Relaxed surfaces of Rb3NaRuBr6 (R-3c)

Miller indices refer to the conventional cell with roughly a = 12.6 Å, c = 14.2 Å. A slab's termination, or an adsorbate's site, needn't be the most stable one. Unless it was free, the lattice is the bulk crystal's, which may come from another functional.

A (11-20) slab (24 Br, 4 Na, 12 Rb and 4 Ru atoms), relaxed in r2SCAN+rVV10:
44
Lattice="8.8093 0 0 -0.8469 12.1256 0 0 0 27.0934" pbc="T T F"
Rb 1.098 0.698 8.141
Rb 2.883 5.365 8.141
Br 0.167 7.484 8.268
Br 2.967 10.704 8.268
Rb 5.972 9.094 8.902
Br 3.886 2.188 9.056
Br 0.095 3.875 9.056
Br 6.87 0.221 9.543
Br 5.92 5.842 9.543
Na 6.395 3.031 10.269
Ru 8.373 6.07 10.328
Na 1.567 9.094 10.275
Ru 3.57 12.119 10.328
Br 1.999 6.318 11.16
Br 1.135 11.87 11.16
Br 7.874 8.25 11.618
Br 4.07 9.938 11.618
Rb 1.991 3.031 11.943
Br 5.034 1.454 12.378
Br 7.756 4.609 12.378
Rb 5.044 6.792 12.759
Rb 6.9 11.397 12.759
Rb 0.639 6.792 14.334
Rb 2.495 11.397 14.334
Br 0.63 1.454 14.715
Br 3.351 4.609 14.715
Rb 6.395 3.031 15.15
Br 3.469 8.25 15.475
Br -0.335 9.938 15.475
Br 6.404 6.318 15.933
Br 5.54 11.87 15.933
Na 1.991 3.031 16.824
Ru 3.969 6.07 16.765
Na 5.972 9.094 16.819
Ru -0.834 12.119 16.765
Br 2.466 0.221 17.55
Br 1.515 5.842 17.55
Br 8.291 2.188 18.037
Br 4.5 3.875 18.037
Rb 1.567 9.094 18.191
Br 4.572 7.484 18.825
Br 7.372 10.704 18.825
Rb 5.503 0.698 18.952
Rb 7.288 5.365 18.952

A (23-52) slab (60 Br, 10 Na, 30 Rb and 10 Ru atoms), relaxed in r2SCAN+rVV10:
110
Lattice="15.5008 0 0 5.9691 18.3704 0 0 0 28.5233" pbc="T T F"
Br 6.186 8.992 7.989
Br 18.997 11.501 8.04
Rb 2.79 8.308 8.052
Rb 9.23 10.415 8.174
Br 6.882 12.651 8.159
Na 19.996 14.094 8.507
Br 15.221 9.651 8.627
Rb 10.42 5.632 9.026
Br 19.12 16.622 9.271
Br 7.074 4.952 9.406
Br 11.859 8.73 9.434
Ru 5.506 10.938 9.534
Br 14.504 13.097 9.542
Ru 13.261 10.89 9.655
Rb 15.992 16.079 10.156
Br 0.847 2.468 10.347
Br 13.515 4.836 10.255
Br 11.184 12.223 10.342
Rb 13.082 1.483 10.368
Rb 3.925 3.974 10.434
Br 16.904 6.116 10.359
Na 6.605 7.62 10.535
Na 14.4 7.598 10.501
Br 4.149 9.235 10.938
Rb 17.098 11.455 10.912
Br 9.821 3.032 10.964
Br 7.513 10.354 11.082
Br 4.763 12.874 11.077
Rb 8.154 13.629 11.131
Rb 10.893 17.565 11.439
Br 6.408 2.203 11.786
Ru 7.781 4.402 11.813
Ru 15.557 4.436 11.796
Br 7.583 16.877 11.817
Br 9.097 6.619 11.873
Br 13.967 10.229 11.92
Rb 10.565 9.687 12.531
Rb 19.881 15.844 12.631
Br 5.766 5.788 12.665
Rb 13.314 13.425 12.784
Br 13.923 16.762 12.756
Br 17.294 18 12.788
Na 1.181 1.206 12.939
Br 16.752 14.321 12.857
Na 8.865 1.218 13.021
Br 14.759 6.453 13.231
Br 14.221 2.768 13.262
Rb 11.663 4.971 13.267
Br 2.064 3.988 13.355
Rb 2.649 7.298 13.368
Br 10.288 14.984 13.493
Rb 5.376 10.988 13.718
Br 8.53 3.831 14.235
Br 6.888 14.131 14.241
Br 3.607 0.169 14.283
Br 17.465 10.469 14.289
Ru 8.232 16.335 14.262
Ru 15.982 16.335 14.262
Rb 5.118 3.312 14.805
Br 6.176 17.687 15.03
Rb 7.845 7.002 15.156
Br 8.43 10.312 15.169
Br 11.236 7.847 15.293
Rb 14.332 9.329 15.256
Br 11.774 11.532 15.261
Na 17.13 13.082 15.502
Na 9.313 13.094 15.585
Rb 12.681 0.875 15.74
Br 14.67 14.67 15.735
Br 15.213 18.349 15.667
Br 18.041 15.908 15.767
Br 4.728 8.512 15.858
Rb 12.083 16.826 15.892
Rb 15.43 4.613 15.992
Br 12.028 4.071 16.603
Br 16.898 7.681 16.65
Ru 10.438 9.864 16.727
Ru 18.214 9.898 16.711
Br 4.086 12.097 16.737
Br 8.88 15.794 16.706
Rb 5.571 15.105 17.084
Rb 2.34 0.671 17.392
Br 5.731 1.426 17.446
Br 2.981 3.946 17.442
Rb 8.898 2.845 17.612
Br 6.345 5.065 17.585
Br 16.175 11.268 17.56
Na 3.89 6.68 17.989
Na 11.595 6.702 18.023
Rb 6.569 10.326 18.089
Br 14.812 2.077 18.182
Br 9.091 8.184 18.164
Br 9.647 11.832 18.177
Rb 12.913 12.817 18.155
Br 12.48 9.464 18.268
Rb 15.972 16.591 18.368
Ru 12.734 3.41 18.868
Br 11.491 1.203 18.982
Ru 4.988 3.362 18.989
Br 14.136 5.57 19.09
Br 3.42 9.348 19.117
Br 12.844 16.048 19.252
Rb 15.575 8.668 19.497
Br 10.774 4.649 19.896
Na 5.999 0.206 20.016
Rb 1.265 3.885 20.35
Br 3.613 1.649 20.364
Br 6.998 2.799 20.483
Br 4.308 5.308 20.534
Rb 7.704 5.992 20.471

A (01-12) slab (24 Br, 4 Na, 12 Rb and 4 Ru atoms), relaxed in r2SCAN+rVV10:
44
Lattice="8.8093 0 0 0 12.7542 0 0 0 28.0256" pbc="T T F"
Na 6.156 0.196 8.249
Rb 5.906 7.851 8.171
Br 8.483 1.441 8.825
Br 4.252 5.055 8.845
Br 7.275 10.748 9.418
Br 3.017 8.4 9.505
Rb 2.454 2.508 10.34
Rb 6.935 4.031 10.506
Br 1.166 5.616 10.664
Br 5.452 0.846 10.811
Ru 7.933 0.032 10.948
Ru 3.612 6.379 10.977
Br 1.554 12.003 11.063
Br 6.049 7.199 11.339
Rb 0.287 8.815 11.573
Rb 4.555 10.374 11.721
Br 8.575 1.981 12.493
Br 4.183 4.365 12.524
Br 3.012 7.677 13.143
Br 7.448 11.427 13.086
Rb 1.123 4.868 13.93
Na 1.203 12.646 13.904
Rb 5.57 1.509 14.096
Na 5.489 6.485 14.121
Br 8.054 7.704 14.939
Br 3.68 11.455 14.883
Br 2.509 2.013 15.502
Br 6.926 4.396 15.532
Rb 2.137 8.757 16.305
Rb 6.405 10.316 16.453
Br 0.643 11.932 16.686
Br 5.138 7.128 16.962
Ru 3.08 12.752 17.048
Ru 7.569 6.345 17.078
Br 1.241 5.531 17.215
Br 5.526 0.761 17.361
Rb 8.567 2.346 17.52
Rb 4.238 3.87 17.686
Br 3.675 10.731 18.521
Br 8.226 8.384 18.608
Br 2.44 1.322 19.18
Br 7.018 4.936 19.2
Na 0.536 6.181 19.776
Rb 0.786 11.28 19.854

A (10-11) slab (24 Br, 4 Na, 12 Rb and 4 Ru atoms), relaxed in r2SCAN+rVV10 with the first 22 atoms held:
44
Lattice="8.8093 0 0 -0.4234 8.7991 0 0 0 32.6645" pbc="T T F"
Rb 1.144 4.691 12.344
Br 5.089 8.306 12.759
Br 8.57 1.594 13.106
Ru 7.539 7.911 13.466
Br 6.932 5.428 13.825
Br 1.18 7.515 14.172
Rb 5.548 2.331 14.587
Br 2.527 3.773 15.399
Na 1.144 1.2 15.663
Rb 4.207 6.676 15.663
Br 7.026 8.494 15.927
Rb -0.198 5.545 16.738
Br 3.647 0.86 17.153
Br 5.585 4.015 17.5
Ru 3.134 3.289 17.86
Br 0.684 2.563 18.219
Br 2.622 5.717 18.566
Rb 6.466 1.032 18.981
Br 7.628 6.883 19.792
Na 5.125 5.377 20.056
Rb 1.638 8.7 20.056
Br 3.742 2.805 20.32
Rb 0.112 5.813 8.133
Br 4.112 1.328 8.409
Br 5.985 4.408 8.737
Ru 3.611 3.642 9.255
Br 1.153 2.954 9.423
Br 3.009 6.103 9.755
Rb 6.879 1.502 10.191
Br 8.051 7.343 10.993
Rb 2.524 0.326 11.222
Na 5.525 5.86 11.215
Br 4.162 3.272 11.626
Rb 0.746 4.249 21.256
Br 4.644 7.87 21.527
Br 8.118 1.179 21.799
Ru 7.085 7.509 22.257
Br 6.518 5.037 22.69
Br 0.738 7.152 23.007
Rb 5.211 1.956 23.273
Na 0.535 0.819 24.292
Br 2.241 3.03 24.317
Rb 3.73 6.095 24.272
Br 6.478 8.143 24.684

A (22-43) slab (48 Br, 8 Na, 24 Rb and 8 Ru atoms), relaxed in r2SCAN+rVV10 with the first 27 atoms held:
88
Lattice="12.1552 0 0 5.4638 21.0531 0 0 0 27.3786" pbc="T T F"
Ru 10.928 7.336 12.108
Rb 10.262 3.262 12.746
Na 1.965 0.624 12.774
Br 10.245 20.864 12.857
Br 8.712 6.33 12.966
Br 8.405 16.272 13.234
Br 12.025 17.12 13.227
Br 11.303 0.032 13.337
Br 3.446 3.106 13.274
Rb 3.878 12.309 13.425
Ru 10.621 14.966 13.439
Rb 13.506 20.259 13.425
Br 4.475 8.846 13.542
Rb 7.735 9.672 13.453
Rb 5.209 17.622 13.453
Br 12.332 5.772 13.605
Br 12.837 13.659 13.644
Br 9.216 12.811 13.651
Br 7.066 2.548 13.913
Br 10.996 9.067 14.022
Rb 5.515 5.616 14.133
Na 13.813 8.254 14.105
Ru 4.85 1.541 14.77
Na 13.506 15.883 15.436
Rb 9.648 18.52 15.408
Br 4.168 15.07 15.519
Br 2.634 0.535 15.628
Br 15.576 14.7 8.038
Br 6.968 14.274 8.646
Rb 5.356 17.138 8.867
Ru 4.828 13.319 9.615
Br 10.824 5.6 10.22
Na 8.151 6.512 10.216
Rb 4.119 9.075 10.163
Br 14.823 12.1 10.312
Br 5.356 5.797 10.426
Br 9.029 1.019 10.566
Br 12.612 1.848 10.584
Br 9.519 8.919 10.644
Rb 1.861 4.993 10.809
Rb 13.858 15.389 10.815
Rb 5.897 2.417 10.862
Br 6.229 11.583 10.927
Br 10.588 14.692 10.869
Rb 9.827 18.023 10.872
Br 15.277 18.647 10.934
Br 6.722 19.453 10.922
Ru 16.67 20.805 10.902
Br 13.146 8.307 11.211
Na 7.809 13.974 11.341
Rb 11.596 11.393 11.361
Br 4.943 14.876 11.519
Br 14.982 18.351 15.943
Br 14.481 10.487 15.998
Br 5.96 11.315 15.964
Rb 11.339 11.892 16.019
Rb 7.416 14.561 16.011
Br 10.681 15.264 16
Br 10.524 3.021 16.139
Rb 1.603 3.848 16.133
Ru 4.534 9.152 16.135
Rb 9.97 6.593 16.156
Br 3.153 6.996 16.335
Br 6.732 7.828 16.263
Br 11.709 21.043 16.276
Br 6.46 17.842 16.484
Br 4.904 3.28 16.689
Na 7.745 2.438 16.855
Rb 17.018 20.842 16.941
Ru 16.437 16.786 17.429
Na 7.369 9.92 18.024
Rb 3.685 12.84 18.072
Br 10.114 9.664 18.162
Br 14.256 15.765 18.327
Br 12.027 5.48 18.542
Ru 10.631 3.337 18.581
Br 8.461 4.7 18.552
Rb 13.251 8.52 18.557
Rb 3.791 0.763 18.717
Rb 5.412 5.984 18.675
Br 4.558 9.394 18.711
Rb 13.221 18.976 18.791
Br 5.755 15.218 18.877
Br 9.235 1.235 18.985
Br 0.664 2.085 18.978
Br 9.744 18.594 19.021
Na 7.103 17.675 19.251
Br 16.525 18.488 19.34

A (12-32) slab (36 Br, 6 Na, 18 Rb and 6 Ru atoms), relaxed in r2SCAN+rVV10 with the first 26 atoms held:
66
Lattice="12.1552 0 0 -0.6138 15.4886 0 0 0 26.7547" pbc="T T F"
Br 0.791 3.702 11.502
Br 4.06 1.019 11.634
Na 2.272 6.233 11.568
Na 1.965 13.977 11.568
Br 4.781 13.19 11.79
Rb 6.129 3.639 12.049
Br 11.303 13.49 12.224
Br 7.68 0.579 12.359
Rb 8.042 12.692 12.454
Br 6.561 9.565 12.798
Rb -0.255 10.099 12.935
Br 2.941 8.731 12.951
Ru 5.157 7.479 13.377
Ru 4.85 15.223 13.377
Rb 10.569 4.86 13.82
Br 7.373 6.227 13.804
Br 3.753 5.393 13.956
Rb 2.272 2.267 14.301
Br 2.634 14.379 14.395
Br 11.166 1.468 14.53
Rb 4.185 11.319 14.706
Br 5.532 1.768 14.965
Br 6.254 13.939 15.12
Na 8.349 0.981 15.186
Na 8.042 8.726 15.186
Br 9.523 11.256 15.252
Na 8.678 3.829 8.134
Br 10.039 6.311 8.092
Br 11.417 3.027 8.196
Br 6.036 2.953 8.502
Rb -0.074 8.789 8.538
Br 1.531 5.877 8.737
Rb 2.564 2.618 8.81
Br 0.487 14.799 9.189
Br 9.05 13.961 9.307
Rb 5.892 15.315 9.367
Ru 11.502 5.025 9.795
Ru 11.229 12.791 9.871
Br 1.281 11.455 10.13
Rb 4.378 10.065 10.321
Br 9.835 10.668 10.27
Rb 8.396 7.496 10.774
Br 9.315 4.146 10.883
Br 5.105 6.768 10.897
Rb 10.9 1.093 10.953
Br 11.626 7.041 11.431
Br 10.843 7.917 15.324
Rb 11.569 13.865 15.801
Br 5.208 8.19 15.858
Br 0.998 10.813 15.871
Rb 1.917 7.462 15.98
Rb 5.936 4.893 16.434
Br 0.479 4.29 16.485
Br 9.033 3.503 16.625
Ru 11.24 2.167 16.884
Ru 10.967 9.933 16.96
Br 1.263 0.998 17.448
Rb 3.808 15.132 17.387
Br 9.827 0.159 17.566
Rb 7.75 12.341 17.945
Br 8.782 9.081 18.018
Rb 10.388 6.169 18.217
Br 4.278 12.006 18.252
Na 1.636 11.13 18.62
Br 11.051 11.932 18.558
Br 0.275 8.647 18.663

A (11-23) slab (36 Br, 6 Na, 18 Rb and 6 Ru atoms), relaxed in r2SCAN+rVV10 with the first 31 atoms held:
66
Lattice="8.8093 0 0 0.4234 20.069 0 0 0 29.8571" pbc="T T F"
Na 6.395 17.322 12.275
Br 3.374 12.716 12.474
Br 1.531 9.662 12.775
Br 7.873 2.374 13.01
Ru 3.981 10.327 13.238
Br 7.779 14.893 13.164
Br 0.184 5.76 13.312
Br 8.898 18.28 13.465
Br 6.431 10.992 13.7
Br 4.588 7.938 14.002
Na 1.567 3.332 14.201
Br 4.07 1.863 14.623
Rb 5.972 4.82 14.673
Rb 0.649 12.398 14.673
Rb 5.054 13.886 15.144
Br 2.027 15.596 15.159
Ru 8.386 16.406 15.164
Br 5.936 17.216 15.169
Rb 2.909 18.926 15.185
Rb 6.89 0.344 15.656
Rb 1.567 7.923 15.656
Br 3.469 10.88 15.706
Na 5.972 9.411 16.128
Br 2.951 4.805 16.327
Br 1.108 1.751 16.628
Br 7.873 14.532 16.863
Br 7.355 6.982 17.017
Ru 3.558 2.416 17.091
Br 8.993 17.919 17.165
Br 8.475 10.369 17.319
Br 6.008 3.081 17.553
Rb 1.831 3.448 8.026
Br 3.365 0.472 8.629
Br 2.032 17.508 8.933
Br 7.759 2.765 9.327
Br 0.205 6.065 9.583
Ru 4.33 18.267 9.641
Br 6.776 18.913 9.962
Br 4.969 15.865 10.277
Rb 0.574 0.167 10.599
Rb 6.108 12.791 10.704
Br 4.553 9.784 10.815
Rb 5.105 1.768 11.117
Br 2.046 3.416 11.335
Ru 8.403 4.25 11.292
Br 5.96 5.084 11.334
Rb 2.936 6.789 11.307
Rb 7.358 8.16 11.668
Rb 1.972 15.827 11.675
Br 3.83 18.835 11.988
Na 1.571 15.55 17.835
Br 4.559 20.038 17.91
Rb 0.241 4.486 18.344
Rb 5.951 16.963 18.342
Rb 4.651 6.013 18.85
Rb 2.522 10.972 18.888
Br 1.616 7.687 19.044
Ru 7.938 8.516 19.026
Br 3.831 14.274 18.965
Br 5.477 9.297 19.096
Rb 6.661 12.376 19.182
Br 2.966 3.074 19.595
Na 5.242 1.643 19.732
Br 7.37 6.586 20.705
Br 8.548 10.207 20.948
Na 0.774 7.796 21.659

A (10-14) slab (36 Br, 6 Na, 18 Rb and 6 Ru atoms), relaxed in r2SCAN+rVV10 with the first 30 atoms held:
66
Lattice="12.7542 0 0 0 15.5008 0 0 0 26.314" pbc="T T F"
Br 11.481 1.196 11.055
Br 1.273 8.947 11.055
Rb 8.785 3.313 11.396
Rb 3.969 11.063 11.396
Br 2.046 2.469 11.473
Br 5.604 4.63 11.474
Br 10.708 10.219 11.473
Br 7.151 12.381 11.474
Br 11.981 4.564 12.161
Rb 2.408 5.881 12.239
Br 8.423 6.725 12.162
Br 0.773 12.314 12.161
Rb 10.346 13.632 12.239
Br 4.331 14.476 12.162
Br 7.65 0.248 12.58
Br 5.104 7.998 12.58
Na 0 2.094 13.54
Rb 4.816 2.094 13.54
Ru 6.377 5.969 13.54
Na 0 9.844 13.54
Rb 7.938 9.844 13.54
Ru 6.377 13.719 13.54
Br 7.65 3.94 14.501
Br 5.104 11.691 14.501
Rb 10.346 6.057 14.841
Rb 2.408 13.807 14.841
Br 4.331 5.213 14.918
Br 0.773 7.374 14.919
Br 8.423 12.963 14.918
Br 11.981 15.125 14.919
Rb 10.373 0.827 7.942
Rb 2.381 8.578 7.942
Br 0.821 1.882 8.041
Br 11.933 9.633 8.041
Br 6.986 1.444 8.634
Br 5.768 9.194 8.634
Br 10.726 4.024 8.744
Br 2.028 11.774 8.744
Rb 3.907 3.044 8.76
Rb 8.847 10.794 8.76
Br 1.374 5.264 9.123
Br 11.38 13.015 9.123
Ru 0.024 3.242 10.075
Rb 11.348 7.056 10.063
Ru 12.73 10.992 10.075
Rb 1.406 14.807 10.063
Na 6.366 7.099 10.265
Na 6.388 14.85 10.265
Br 2.018 1.83 15.639
Br 7.149 7.357 15.58
Br 10.736 9.581 15.639
Br 5.605 15.108 15.58
Rb 8.862 0.842 15.689
Rb 3.892 8.592 15.689
Br 11.377 2.975 16.021
Br 1.378 10.726 16.021
Na 6.425 5 16.752
Na 6.33 12.75 16.752
Ru 12.694 0.91 16.871
Ru 0.061 8.661 16.871
Rb 1.187 4.845 17.211
Rb 11.567 12.596 17.211
Br 11.388 6.879 17.918
Br 1.366 14.629 17.918
Br 10.735 0.178 18.302
Br 2.019 7.928 18.302
